Relaxed point defects in Cu3Al15TeS23 (P1)

Each is one defect in a periodic cell, named by the atoms that it adds and removes. Nearby atoms may have rearranged, and its site needn't be the most stable one. Unless it was free, the lattice is the bulk crystal's, which may come from another functional.

One interstitial Te atom (Al30Cu6S46Te3, charge -2), relaxed in r2SCAN+rVV10:
85
Lattice="-5.2753 0.0019 10.441 -7.8166 7.8865 -5.1893 -7.8641 -7.9258 -5.2029" pbc="T T T"
Te -14.227 1.086 -8.982
S -11.58 -3.627 -6.92
S -14.415 -1.445 -6.44
S -11.777 1.438 -6.423
Al -10.272 -4.946 -5.491
Al -15.792 -0.031 -5.255
Al -12.999 -2.949 -5.164
Al -10.412 0.02 -5.176
Al -10.467 5.319 -5.152
Cu -7.939 2.682 -5.072
Al -13.153 2.771 -5.141
S -11.807 -1.325 -3.951
S -9.149 -3.857 -3.929
S -14.43 1.337 -3.934
S -6.517 -1.319 -3.787
S -16.969 -1.231 -3.797
S -9.29 1.313 -3.78
S -6.534 4.023 -3.801
S -11.912 4.153 -3.815
S -9.243 6.592 -3.832
Al -8.063 -5.291 -2.612
Al -8.005 -0.111 -2.633
Al -18.375 -0.014 -2.595
Al -13.053 0.065 -2.63
Al -7.947 5.251 -2.595
S -9.346 -1.473 -1.472
S -11.83 -4.101 -1.38
S -6.682 1.292 -1.375
S -16.968 1.429 -1.418
S -11.865 1.435 -1.375
S -9.328 3.931 -1.435
S -9.29 -6.646 -1.327
S -6.684 -3.935 -1.329
S -4.076 -1.287 -1.281
S -14.365 -1.239 -1.304
S -14.376 4.157 -1.309
S -11.845 6.468 -0.766
Cu -10.729 -0.167 -0.182
Al -12.998 -2.748 -0.1
Al -8.172 -2.728 -0.072
Al -15.693 0.147 -0.092
Al -8.089 2.655 -0.126
Al -13.059 2.766 -0.016
Cu -10.588 -5.354 0.083
Al -5.488 -0.007 0.055
Cu -10.331 5.101 0.257
S -4.431 2.776 0.549
S -6.882 -1.423 1.189
S -16.974 -1.163 1.197
S -14.412 -3.898 1.273
S -11.969 -1.399 1.315
S -14.449 1.432 1.31
S -9.24 -4.002 1.376
S -11.931 -6.523 1.539
Te -9.193 1.031 1.473
S -11.915 3.939 1.481
Te -7.034 4.143 1.691
S -4.369 0.211 1.932
Al -10.596 -2.678 2.543
Al -15.502 -2.292 2.472
Al -5.186 -2.017 2.613
Al -5.228 2.338 2.646
Al -15.725 2.751 2.697
Al -10.718 2.586 2.763
S -11.784 6.524 3.821
S -11.865 -3.94 3.855
S -14.332 -1.066 3.869
S -9.316 -1.318 3.973
S -11.976 1.279 4.028
S -14.476 4.045 3.966
S -9.344 3.931 4.085
S -6.654 1.258 4.174
Al -10.528 -5.164 5.11
Al -7.911 -2.557 5.241
Cu -13.082 -2.53 5.199
Al -10.683 0.014 5.286
Al -10.639 5.349 5.298
Al -7.976 2.656 5.352
Al -5.266 0.016 5.515
S -9.239 -3.872 6.53
S -9.353 1.372 6.623
S -6.74 -1.291 6.718
Al -8.037 0.099 7.961
S -6.618 1.379 9.043
Cu -5.426 -0.128 10.298

One interstitial Te atom (Al30Cu6S46Te3, charge -1, atomic moments summing to 0.7 μB), loosely relaxed in r2SCAN+rVV10:
85
Lattice="-5.2753 0.0019 10.441 -7.8166 7.8865 -5.1893 -7.8641 -7.9258 -5.2029" pbc="T T T"
Te -14.265 1.109 -8.99
S -11.614 -3.632 -6.817
S -14.45 -1.348 -6.511
S -11.78 1.366 -6.453
Al -10.234 -5.001 -5.48
Al -13.044 -2.715 -5.263
Al -15.827 -0.009 -5.242
Al -10.375 0.035 -5.161
Al -13.164 2.685 -5.196
Cu -7.935 2.682 -5.076
Al -10.478 5.302 -5.137
S -9.205 -3.844 -3.915
S -17.029 -1.274 -3.862
S -11.79 -1.295 -3.929
S -14.446 1.32 -3.922
S -6.504 -1.334 -3.807
S -9.257 1.311 -3.757
S -11.885 3.988 -3.836
S -6.518 4.021 -3.81
S -9.257 6.594 -3.838
Al -8.052 -5.229 -2.594
Al -7.971 -0.13 -2.62
Al -18.411 -0.046 -2.632
Al -13.069 0.061 -2.607
Al -7.948 5.25 -2.629
S -9.32 3.939 -1.456
S -11.803 -3.998 -1.359
S -9.297 -1.48 -1.433
S -17.01 1.394 -1.439
S -11.855 1.416 -1.365
S -9.266 -6.58 -1.3
S -6.646 -3.897 -1.308
S -14.403 -1.248 -1.304
S -6.668 1.225 -1.328
S -4.046 -1.189 -1.167
S -14.521 3.947 -1.232
Cu -10.71 -0.177 -0.17
Al -8.074 2.624 -0.188
Al -13.024 -2.702 -0.06
Al -15.742 0.126 -0.09
Al -8.057 -2.624 -0.005
Al -13.059 2.655 0.048
Cu -10.542 -5.264 0.093
Cu -10.447 5.145 0.145
Al -5.268 0.199 0.246
S -4.398 2.445 0.457
S -17.022 -1.174 1.213
S -14.45 -3.875 1.299
S -11.971 -1.36 1.337
S -6.699 -1.347 1.304
S -14.482 1.375 1.341
S -11.919 -6.578 1.408
S -9.178 -3.929 1.392
S -11.94 3.957 1.447
Te -9.187 1.053 1.469
Te -6.895 4.146 1.551
S -4.121 0.462 2.203
Al -10.593 -2.652 2.542
Al -15.553 -2.287 2.509
Al -5.393 -2.559 2.676
Al -5.18 2.437 2.719
Al -10.706 2.62 2.745
Al -15.749 2.729 2.703
S -11.869 -3.94 3.825
S -11.82 6.52 3.808
S -14.333 -1.08 3.878
S -9.306 -1.295 3.967
S -11.961 1.305 4.007
S -14.5 4.032 3.966
S -9.311 3.973 4.034
S -6.69 1.321 4.145
S -4.158 -1.474 4.176
Al -10.553 -5.172 5.086
Cu -13.096 -2.556 5.2
Al -7.975 -2.562 5.268
Al -10.688 0.032 5.285
Al -10.649 5.349 5.267
Al -5.324 0.003 5.406
Al -8.005 2.682 5.359
S -9.273 -3.893 6.545
S -9.354 1.379 6.637
S -6.737 -1.3 6.683
Al -8.008 0.115 7.966
S -6.547 1.415 8.971
Cu -5.45 -0.116 10.284

One interstitial Al atom (Al31Cu6S46Te2, charge +3), loosely relaxed in r2SCAN+rVV10:
85
Lattice="-5.2753 0.0019 10.441 -7.8166 7.8865 -5.1893 -7.8641 -7.9258 -5.2029" pbc="T T T"
Te -14.25 1.078 -9.022
S -11.808 -3.956 -6.514
S -14.447 -1.333 -6.523
S -11.758 1.319 -6.502
Al -10.505 -5.376 -5.263
Al -13.193 -2.671 -5.268
Al -10.287 0.092 -5.262
Al -15.872 -0.07 -5.205
Al -13.089 2.624 -5.174
Al -10.387 5.227 -5.191
Cu -7.874 2.636 -5.127
S -9.216 -4 -3.894
S -11.82 -1.304 -3.889
S -14.436 1.272 -3.94
S -11.783 3.919 -3.867
S -16.963 -1.394 -3.826
S -6.458 -1.361 -3.849
S -9.251 1.324 -3.773
S -6.472 3.96 -3.838
S -9.27 6.569 -3.849
Al -7.806 -0.003 -2.762
Al -7.92 5.21 -2.699
Al -10.487 -2.691 -2.588
Al -18.363 -0.121 -2.632
Al -7.939 -5.375 -2.463
Al -13.178 0.101 -2.475
S -9.16 -1.379 -1.365
S -16.976 1.306 -1.395
S -6.513 1.306 -1.386
S -11.82 1.389 -1.364
S -9.204 3.938 -1.397
S -9.315 -6.657 -1.317
S -11.84 -3.963 -1.297
S -6.593 -3.929 -1.292
S -14.473 -1.344 -1.296
S -3.949 -1.328 -1.34
S -14.415 3.954 -1.293
Cu -10.694 -0.117 -0.098
Al -7.924 2.687 -0.141
Al -15.789 0.027 0.021
Al -5.274 -0.032 -0.047
Cu -10.48 5.237 0.034
Cu -10.469 -5.344 0.132
Al -7.91 -2.695 0.096
Al -13.151 -2.603 0.097
Al -13.044 2.633 0.055
S -14.461 -3.999 1.349
S -17.049 -1.347 1.32
S -6.552 -1.324 1.321
S -14.44 1.293 1.342
S -3.97 1.292 1.318
S -6.579 3.985 1.298
S -11.878 -6.601 1.425
S -9.173 -3.941 1.38
S -11.914 -1.34 1.369
S -11.892 3.969 1.372
Te -9.054 1.093 1.454
Al -10.572 -2.673 2.588
Al -5.315 2.619 2.573
Al -15.721 -2.596 2.656
Al -5.2 -2.597 2.685
Al -10.681 2.632 2.684
Al -15.692 2.699 2.653
S -11.859 -3.993 3.828
S -11.81 6.481 3.801
S -14.429 -1.308 3.907
S -9.229 -1.327 3.914
S -3.941 -1.24 3.872
S -11.924 1.26 3.935
S -14.416 3.981 3.904
S -9.227 3.978 3.907
S -6.536 1.356 3.975
Al -10.492 -5.196 5.082
Cu -13.047 -2.603 5.207
Al -7.887 -2.593 5.222
Al -10.62 0 5.194
Al -7.961 2.657 5.212
Al -10.618 5.272 5.208
Al -5.146 -0.011 5.275
S -9.209 -3.904 6.509
S -6.584 -1.296 6.547
S -9.245 1.321 6.513
Al -7.89 0.052 7.844
S -6.608 1.392 9.051
Cu -5.447 -0.178 10.27

One interstitial Al atom (Al31Cu6S46Te2, charge +2, atomic moments summing to 0.3 μB), loosely relaxed in r2SCAN+rVV10:
85
Lattice="-5.2753 0.0019 10.441 -7.8166 7.8865 -5.1893 -7.8641 -7.9258 -5.2029" pbc="T T T"
Te -14.221 1.043 -9.014
S -11.823 -3.974 -6.547
S -14.397 -1.392 -6.46
S -11.762 1.339 -6.504
Al -10.303 0.11 -5.253
Al -10.536 -5.327 -5.209
Al -15.836 -0.095 -5.211
Al -13.099 2.635 -5.169
Al -10.381 5.24 -5.179
Al -13.102 -2.74 -5.139
Cu -7.868 2.646 -5.134
S -9.1 -4.033 -3.935
S -11.833 -1.191 -3.893
S -14.457 1.3 -3.929
S -11.791 3.93 -3.862
S -16.968 -1.394 -3.832
S -6.457 -1.352 -3.848
S -9.234 1.332 -3.781
S -6.469 3.959 -3.838
S -9.247 6.564 -3.834
Al -10.691 -2.907 -2.785
Al -7.871 -0.065 -2.741
Al -7.887 5.218 -2.664
Al -18.37 -0.133 -2.636
Al -7.914 -5.392 -2.469
Al -13.175 0.139 -2.473
S -9.277 -1.495 -1.483
S -16.976 1.295 -1.395
S -6.552 1.267 -1.391
S -9.205 3.93 -1.409
S -9.288 -6.664 -1.303
S -6.592 -3.927 -1.296
S -14.449 -1.329 -1.284
S -3.946 -1.332 -1.339
S -11.815 1.406 -1.344
S -14.416 3.958 -1.28
S -11.842 -3.973 -1.141
Cu -10.669 -0.154 -0.138
Al -7.932 2.677 -0.14
Al -7.974 -2.682 0.028
Al -15.783 0.023 0.021
Al -5.278 -0.03 -0.045
Cu -10.48 5.232 0.022
Al -13.144 -2.58 0.149
Al -13.042 2.641 0.068
Cu -10.441 -5.366 0.175
S -17.043 -1.348 1.316
S -6.579 -1.343 1.277
S -3.971 1.264 1.32
S -6.664 3.993 1.316
S -11.883 -6.614 1.431
S -14.469 -3.99 1.365
S -9.148 -3.931 1.395
S -11.904 -1.301 1.402
Te -9.058 1.064 1.434
S -14.453 1.307 1.351
S -11.888 3.976 1.382
Al -5.194 2.767 2.506
Al -10.56 -2.663 2.584
Al -15.739 -2.603 2.669
Al -5.228 -2.585 2.671
Al -10.667 2.621 2.672
Al -15.702 2.716 2.66
S -11.844 -3.998 3.812
S -11.811 6.478 3.809
S -14.452 -1.307 3.92
S -9.229 -1.315 3.924
S -3.959 -1.248 3.868
S -11.919 1.268 3.934
S -6.473 1.425 3.917
S -14.418 3.996 3.905
S -9.228 3.971 3.909
Al -10.497 -5.208 5.081
Cu -13.014 -2.594 5.183
Al -7.886 -2.577 5.227
Al -10.62 0.017 5.206
Al -5.166 0.029 5.236
Al -7.918 2.652 5.185
Al -10.614 5.267 5.211
S -9.212 -3.899 6.5
S -6.588 -1.265 6.539
S -9.221 1.333 6.499
Al -7.887 0.073 7.864
S -6.634 1.41 9.087
Cu -5.451 -0.162 10.27

S in place of one Cu atom (Al30Cu5S47Te2, charge +1), relaxed in r2SCAN+rVV10:
84
Lattice="-5.2753 0.0019 10.441 -7.8166 7.8865 -5.1893 -7.8641 -7.9258 -5.2029" pbc="T T T"
Te -14.255 1.091 -8.986
S -11.76 -3.928 -6.469
S -14.439 -1.296 -6.457
S -11.757 1.357 -6.488
Al -10.471 -0.085 -5.27
Al -10.393 -5.287 -5.159
Cu -7.864 -2.717 -5.188
Al -13.122 -2.617 -5.194
Al -15.853 0.01 -5.183
Al -13.126 2.653 -5.182
Al -10.4 5.236 -5.219
S -7.454 2.11 -4.715
S -11.807 -1.307 -3.867
S -14.44 1.332 -3.891
S -11.788 3.938 -3.872
S -9.257 6.557 -3.864
S -9.276 -3.933 -3.822
S -16.952 -1.363 -3.836
S -6.486 -1.418 -3.845
S -9.235 1.134 -3.801
S -6.206 4.207 -3.652
Al -18.358 -0.094 -2.652
Al -7.832 -0.195 -2.569
Al -13.107 0.063 -2.557
Al -7.883 5.296 -2.644
Al -8.027 -5.269 -2.536
S -9.2 -1.447 -1.363
S -16.974 1.315 -1.395
S -11.796 1.373 -1.368
S -9.154 3.923 -1.418
S -9.296 -6.61 -1.291
S -11.809 -3.885 -1.313
S -6.606 -3.914 -1.282
S -14.426 -1.312 -1.302
S -3.976 -1.276 -1.304
S -6.544 1.306 -1.349
S -14.397 3.973 -1.301
Cu -10.643 -0.164 -0.116
Al -7.894 2.711 -0.079
Al -13.072 -2.658 0.036
Al -7.976 -2.635 0.045
Al -5.264 0.04 0.023
Al -15.7 0.067 -0.014
Al -13.018 2.644 0.013
Cu -10.433 5.25 0.002
Cu -10.543 -5.251 0.087
S -14.471 -3.982 1.333
S -6.562 -1.298 1.328
S -16.955 -1.246 1.331
S -3.954 1.342 1.345
S -14.418 1.365 1.339
S -11.907 4.03 1.341
S -6.553 3.991 1.312
S -11.879 -6.593 1.413
S -9.142 -3.941 1.398
S -11.931 -1.331 1.387
Te -9.124 1.129 1.502
Al -10.584 -2.698 2.548
Al -15.699 -2.599 2.67
Al -5.207 -2.558 2.659
Al -15.722 2.747 2.651
Al -5.215 2.718 2.671
Al -10.666 2.776 2.662
S -11.878 -3.989 3.808
S -14.471 4.093 3.798
S -11.797 6.502 3.793
S -14.413 -1.287 3.898
S -9.24 -1.337 3.916
S -3.944 -1.235 3.881
S -6.545 1.357 3.942
S -11.921 1.205 3.969
S -9.237 4.011 3.955
Al -10.543 -5.215 5.06
Al -7.889 -2.599 5.22
Al -7.926 2.649 5.214
Al -10.531 5.44 5.234
Al -10.571 -0.095 5.295
Al -5.163 0.025 5.259
S -9.238 -3.912 6.464
S -6.614 -1.257 6.531
S -9.25 1.331 6.52
Al -7.893 0.073 7.887
S -6.612 1.41 9.063
Cu -5.434 -0.14 10.277

S in place of one Al atom (Al29Cu6S47Te2, charge +1), loosely relaxed in r2SCAN+rVV10:
84
Lattice="-5.2753 0.0019 10.441 -7.8166 7.8865 -5.1893 -7.8641 -7.9258 -5.2029" pbc="T T T"
Te -14.24 1.072 -8.959
S -11.803 -3.953 -6.464
S -14.465 -1.427 -6.425
S -11.725 1.335 -6.447
Al -10.43 -5.319 -5.164
Al -15.841 -0.046 -5.182
Al -13.135 2.612 -5.189
Cu -7.831 2.611 -5.156
Al -10.378 5.2 -5.179
Al -13.075 -2.653 -5.074
Al -10.321 0.025 -5.129
S -9.269 -3.962 -3.852
S -6.44 -1.411 -3.942
S -11.748 -1.259 -3.853
S -14.444 1.286 -3.89
S -11.814 3.921 -3.867
S -16.963 -1.386 -3.797
S -9.12 1.293 -3.771
S -6.502 3.946 -3.785
S -9.278 6.559 -3.82
Al -7.76 -0.132 -2.669
Al -7.9 5.26 -2.669
Al -18.374 -0.128 -2.592
Al -8.037 -5.284 -2.538
Al -13.093 0.032 -2.546
S -6.325 1.162 -1.514
S -9.129 -1.41 -1.411
S -16.973 1.274 -1.358
S -9.503 4.064 -1.397
S -9.279 -6.652 -1.281
S -6.595 -3.939 -1.299
S -3.921 -1.386 -1.303
S -11.826 1.382 -1.341
S -14.411 3.963 -1.279
S -11.725 -3.929 -1.208
S -14.408 -1.31 -1.238
S -8.151 2.983 -0.372
Cu -10.578 -0.162 -0.15
Al -7.952 -2.631 0.008
Al -15.753 -0.006 0.046
Al -5.234 -0.011 -0.024
Al -13.07 2.604 0.048
Cu -10.476 -5.306 0.15
Al -13.029 -2.661 0.067
Cu -10.606 5.386 0.118
Te -8.974 1.296 1.202
S -6.558 -1.312 1.31
S -3.961 1.32 1.349
S -11.875 -6.627 1.446
S -14.444 -3.957 1.383
S -9.096 -3.933 1.396
S -17.033 -1.353 1.364
S -11.852 -1.3 1.378
S -14.447 1.31 1.372
S -11.914 3.964 1.375
S -6.433 4.175 1.599
Al -10.528 -2.677 2.553
Al -15.708 -2.601 2.743
Al -5.246 -2.577 2.652
Al -15.708 2.702 2.686
Al -10.641 2.703 2.7
Al -5.158 2.748 2.701
S -11.81 -3.988 3.813
S -9.187 -1.259 3.848
S -11.799 6.451 3.849
S -14.416 -1.261 3.922
S -3.997 -1.204 3.858
S -11.842 1.272 3.878
S -6.544 1.372 3.944
S -14.39 3.979 3.909
S -9.213 3.988 3.965
Al -10.511 -5.22 5.098
Cu -13.237 7.722 5.12
Cu -13.13 -2.71 5.22
Al -7.903 -2.565 5.197
Al -10.597 -0.008 5.199
Al -5.201 0.04 5.276
Al -7.885 2.665 5.251
Al -10.605 5.273 5.29
S -9.194 -3.905 6.49
S -6.606 -1.287 6.547
S -9.206 1.315 6.504
Al -7.912 0.041 7.893
S -6.621 1.367 9.083

Te in place of one Cu atom (Al30Cu5S46Te3, charge +3), loosely relaxed in r2SCAN+rVV10:
84
Lattice="-5.2753 0.0019 10.441 -7.8166 7.8865 -5.1893 -7.8641 -7.9258 -5.2029" pbc="T T T"
Te -14.278 1.039 -8.997
S -11.853 -3.879 -6.509
S -14.387 -1.303 -6.499
S -11.774 1.357 -6.504
Al -15.789 -0.009 -5.205
Al -10.369 -0.007 -5.154
Al -13.139 2.638 -5.179
Al -10.577 -5.163 -5.117
Al -13.107 -2.57 -5.133
Cu -7.88 2.631 -5.127
Al -10.488 5.173 -5.14
S -9.235 -3.929 -3.886
S -16.863 -1.4 -3.869
S -14.433 1.317 -3.887
S -6.476 3.997 -3.873
S -11.785 -1.284 -3.841
S -6.455 -1.336 -3.833
S -9.231 1.32 -3.801
S -11.824 3.906 -3.815
S -9.314 6.517 -3.671
Al -7.894 -0.08 -2.665
Al -18.161 -0.04 -2.729
Al -8.153 -5.225 -2.46
Al -13.075 0.068 -2.519
Al -7.798 5.166 -2.539
S -9.188 -1.426 -1.428
S -6.5 1.337 -1.408
S -9.172 3.915 -1.368
S -9.324 -6.669 -1.281
S -6.611 -3.951 -1.328
S -11.788 -3.924 -1.303
S -14.408 -1.332 -1.29
S -3.922 -1.26 -1.256
S -16.896 1.306 -1.344
S -11.795 1.392 -1.326
S -14.421 3.967 -1.235
Cu -10.62 -0.184 -0.126
Al -7.846 2.681 -0.092
Al -13.033 -2.664 0.04
Al -7.997 -2.61 -0.003
Al -15.651 0.004 0.045
Al -5.316 0.055 0.001
Cu -10.539 -5.275 0.12
Al -13.005 2.633 0.067
Cu -10.438 5.223 0.058
S -14.455 -3.969 1.341
S -6.554 -1.331 1.3
S -3.972 1.33 1.35
S -6.54 3.994 1.319
S -9.118 -3.944 1.378
S -16.974 -1.304 1.371
S -11.914 -1.338 1.391
S -14.398 1.333 1.394
S -11.865 3.984 1.396
S -11.863 -6.632 1.494
Te -9.028 1.078 1.454
Al -10.553 -2.686 2.538
Al -15.653 -2.587 2.724
Al -5.264 -2.572 2.701
Al -10.637 2.618 2.674
Al -15.664 2.711 2.701
Al -5.235 2.713 2.694
S -11.444 6.327 3.706
S -11.838 -3.995 3.842
S -14.398 -1.254 3.929
S -9.247 -1.329 3.929
S -3.941 -1.28 3.908
S -11.937 1.299 3.906
S -9.135 3.944 3.9
S -6.512 1.308 3.97
S -14.413 4.057 3.957
Al -10.423 -5.157 5.024
Al -7.918 -2.579 5.241
Al -10.688 -0.009 5.171
Al -7.882 2.625 5.217
Cu -13.073 -2.627 5.252
Al -5.137 0.003 5.282
Al -10.37 5.186 5.324
S -9.321 1.382 6.463
S -9.221 -3.924 6.55
S -6.631 -1.242 6.591
Al -8.039 0.112 7.772
S -6.825 1.675 8.906
Te -5.497 -0.276 10.001

Te in place of one Cu atom (Al30Cu5S46Te3, charge +1), loosely relaxed in r2SCAN+rVV10:
84
Lattice="-5.2753 0.0019 10.441 -7.8166 7.8865 -5.1893 -7.8641 -7.9258 -5.2029" pbc="T T T"
S -11.801 -3.922 -6.47
S -14.409 -1.289 -6.531
S -11.783 1.336 -6.514
Al -10.476 -5.316 -5.156
Te -7.972 -3.784 -5.223
Al -13.105 -2.571 -5.184
Al -13.117 2.628 -5.172
Al -10.417 5.259 -5.17
Al -15.797 -0.096 -5.134
Al -10.373 0.041 -5.137
Cu -7.867 2.693 -5.147
Te -6.806 -6.359 -4.143
S -11.806 -1.263 -3.857
S -14.431 1.3 -3.881
S -11.799 3.925 -3.861
S -16.912 -1.447 -3.786
S -6.354 -1.183 -3.819
S -9.223 1.378 -3.815
S -6.465 3.987 -3.815
S -9.27 6.577 -3.816
S -9.745 -4.031 -3.39
Al -7.816 0.029 -2.707
Al -7.895 5.238 -2.657
Al -18.337 -0.184 -2.633
Al -13.083 0.063 -2.501
Al -8.21 -5.213 -2.227
S -9.107 -1.325 -1.462
S -16.85 1.164 -1.377
S -6.471 1.399 -1.381
S -9.165 3.956 -1.367
S -6.566 -3.925 -1.329
S -4.033 -1.365 -1.305
S -11.798 1.401 -1.333
S -14.412 3.955 -1.283
S -9.325 -6.785 -1.224
S -11.855 -3.978 -1.197
S -14.384 -1.357 -1.249
Al -7.89 -2.517 -0.069
Cu -10.562 -0.125 -0.136
Al -7.832 2.747 -0.099
Al -5.294 0.042 -0.023
Cu -10.457 5.253 0.04
Cu -10.48 -5.317 0.122
Al -13.043 -2.664 0.115
Al -15.668 -0.057 0.085
Al -13.008 2.639 0.066
S -9.021 -3.874 1.244
S -6.549 -1.283 1.322
S -6.52 4.035 1.331
S -11.839 -6.675 1.432
S -14.457 -3.943 1.423
S -17.066 -1.267 1.399
S -11.871 -1.282 1.372
S -14.409 1.319 1.386
S -4.011 1.291 1.351
S -11.89 4.014 1.381
Te -9.021 1.167 1.46
Al -10.359 -2.531 2.406
Al -15.724 -2.564 2.737
Al -5.23 -2.579 2.659
Al -15.672 2.699 2.705
Al -10.627 2.706 2.684
Al -5.246 2.693 2.683
S -11.406 -4.212 3.423
S -9.188 -1.258 3.919
S -3.972 -1.264 3.894
S -11.911 1.35 3.89
S -14.429 4.047 3.907
S -11.778 6.491 3.875
S -14.426 -1.274 3.973
S -6.551 1.347 3.991
S -9.184 4.026 3.967
Al -10.18 -5.188 4.967
Al -7.863 -2.554 5.197
Al -10.634 0.102 5.181
Al -5.176 -0.006 5.277
Al -7.887 2.691 5.256
Al -10.569 5.293 5.279
S -9.164 -3.888 6.506
S -9.252 1.396 6.492
S -6.621 -1.284 6.57
Al -8.044 0.006 7.816
S -6.776 1.285 9.042
Cu -5.527 -0.225 10.226

Te in place of one Cu atom (Al30Cu5S46Te3, charge +2, atomic moments summing to 0.6 μB), loosely relaxed in r2SCAN+rVV10:
84
Lattice="-5.2753 0.0019 10.441 -7.8166 7.8865 -5.1893 -7.8641 -7.9258 -5.2029" pbc="T T T"
Te -14.174 1.125 -8.901
S -11.844 -3.876 -6.5
S -14.393 -1.303 -6.501
S -11.732 1.356 -6.457
Al -15.802 0.006 -5.218
Al -13.134 2.638 -5.178
Al -10.496 5.168 -5.172
Al -10.548 -5.161 -5.112
Al -13.107 -2.562 -5.137
Al -10.348 0.004 -5.131
Cu -7.876 2.628 -5.121
S -9.245 -3.918 -3.858
S -16.871 -1.385 -3.875
S -14.435 1.315 -3.891
S -6.474 4.002 -3.872
S -11.781 -1.285 -3.837
S -6.462 -1.343 -3.843
S -9.207 1.319 -3.776
S -11.816 3.902 -3.817
S -9.347 6.495 -3.699
Al -7.877 -0.086 -2.651
Al -18.183 -0.048 -2.71
Al -7.804 5.182 -2.559
Al -8.072 -5.227 -2.494
Al -13.084 0.063 -2.527
S -9.177 -1.418 -1.41
S -6.491 1.338 -1.398
S -9.162 3.921 -1.374
S -9.303 -6.631 -1.293
S -11.791 -3.915 -1.297
S -6.599 -3.916 -1.29
S -14.418 -1.327 -1.289
S -3.97 -1.283 -1.272
S -16.922 1.315 -1.34
S -11.798 1.379 -1.334
S -14.414 3.96 -1.257
Cu -10.622 -0.178 -0.116
Al -7.844 2.69 -0.094
Al -13.042 -2.658 0.041
Al -7.994 -2.608 0.017
Al -15.676 0.014 0.036
Al -5.313 0.051 0.013
Cu -10.429 5.225 0.048
Cu -10.537 -5.271 0.119
Al -13.009 2.621 0.053
S -14.457 -3.964 1.346
S -6.555 -1.319 1.324
S -3.971 1.341 1.349
S -6.535 4 1.319
S -9.127 -3.939 1.387
S -16.977 -1.308 1.368
S -11.918 -1.336 1.39
S -14.403 1.323 1.383
S -11.861 3.97 1.37
S -11.863 -6.631 1.483
Te -9.03 1.096 1.45
Al -10.568 -2.691 2.545
Al -15.655 -2.58 2.728
Al -5.247 -2.575 2.694
Al -10.638 2.624 2.673
Al -15.67 2.701 2.694
Al -5.231 2.72 2.696
S -11.466 6.281 3.663
S -11.84 -3.995 3.848
S -14.399 -1.252 3.938
S -9.254 -1.327 3.915
S -3.935 -1.276 3.905
S -11.932 1.301 3.909
S -9.138 3.939 3.913
S -14.415 4.027 3.95
S -6.513 1.32 3.972
Al -10.455 -5.154 5.086
Al -7.911 -2.58 5.212
Al -10.685 -0.011 5.172
Al -7.888 2.622 5.233
Cu -13.088 -2.646 5.256
Al -5.135 0.005 5.275
Al -10.39 5.205 5.31
S -9.189 -3.895 6.547
S -6.629 -1.251 6.55
S -9.308 1.351 6.467
Al -8.019 0.076 7.796
S -6.838 1.665 8.898
Te -5.629 -0.391 9.912

Cu in place of one S atom (Al30Cu7S45Te2, charge +1), loosely relaxed in r2SCAN+rVV10:
84
Lattice="-5.2753 0.0019 10.441 -7.8166 7.8865 -5.1893 -7.8641 -7.9258 -5.2029" pbc="T T T"
Te -14.238 1.086 -8.912
S -11.81 -3.943 -6.498
S -11.568 1.492 -6.504
S -14.481 -1.351 -6.448
Al -10.191 5.149 -5.372
Al -10.425 -5.291 -5.169
Cu -7.858 -2.677 -5.17
Al -13.101 -2.604 -5.171
Al -15.869 -0.01 -5.155
Al -10.353 0.023 -5.178
Al -13.084 2.66 -5.239
Cu -7.803 2.62 -5.105
S -11.71 3.94 -3.965
S -11.798 -1.26 -3.886
S -14.407 1.329 -3.932
S -9.282 6.517 -3.878
S -9.286 -3.945 -3.841
S -16.983 -1.379 -3.772
S -6.489 -1.347 -3.842
S -9.205 1.335 -3.805
S -6.553 3.976 -3.805
Al -18.439 -0.157 -2.614
Al -7.878 -0.074 -2.644
Al -7.964 5.242 -2.595
Al -8.063 -5.276 -2.522
Al -13.092 0.08 -2.545
S -9.189 -1.399 -1.411
S -3.909 -1.344 -1.35
S -6.487 1.314 -1.377
S -9.316 -6.643 -1.273
S -11.81 -3.92 -1.303
S -6.62 -3.919 -1.306
S -14.422 -1.3 -1.276
S -17.046 1.232 -1.335
S -11.798 1.405 -1.347
S -9.219 3.927 -1.308
S -14.373 3.977 -1.316
Cu -10.646 -0.17 -0.123
Cu -0.177 -0.086 -0.083
Al -7.837 2.7 -0.093
Al -13.062 -2.668 0.038
Al -7.988 -2.613 -0.002
Al -15.754 0.006 0.043
Al -5.23 -0.011 -0.027
Al -13.077 2.592 0.023
Cu -10.546 -5.273 0.115
Cu -10.507 5.255 0.113
S -6.523 -1.33 1.293
S -3.955 1.308 1.33
S -6.532 3.989 1.327
S -11.903 -6.621 1.447
S -14.463 -3.979 1.352
S -9.13 -3.93 1.379
S -11.92 -1.351 1.383
S -17.046 -1.342 1.358
S -14.424 1.324 1.361
Te -9.068 1.122 1.45
S -12.029 3.962 1.502
Al -10.566 -2.699 2.554
Al -5.148 -2.59 2.601
Al -15.702 -2.607 2.708
Al -10.648 2.622 2.722
Al -5.21 2.689 2.667
Al -15.418 2.908 2.763
Cu -13.618 4.569 3.266
S -11.808 -3.981 3.888
S -14.428 -1.28 3.916
S -9.249 -1.305 3.906
S -3.94 -1.276 3.907
S -11.944 1.271 3.922
S -11.935 6.387 3.873
S -6.548 1.338 3.959
S -9.259 3.988 3.971
Al -10.493 -5.205 5.165
Al -7.903 -2.583 5.171
Al -10.656 -0.022 5.221
Al -7.918 2.653 5.235
Al -5.157 0.01 5.256
Al -10.613 5.269 5.305
S -9.103 -3.902 6.531
S -9.255 1.331 6.502
S -6.613 -1.296 6.559
Al -7.922 0.088 7.869
S -6.625 1.403 9.065
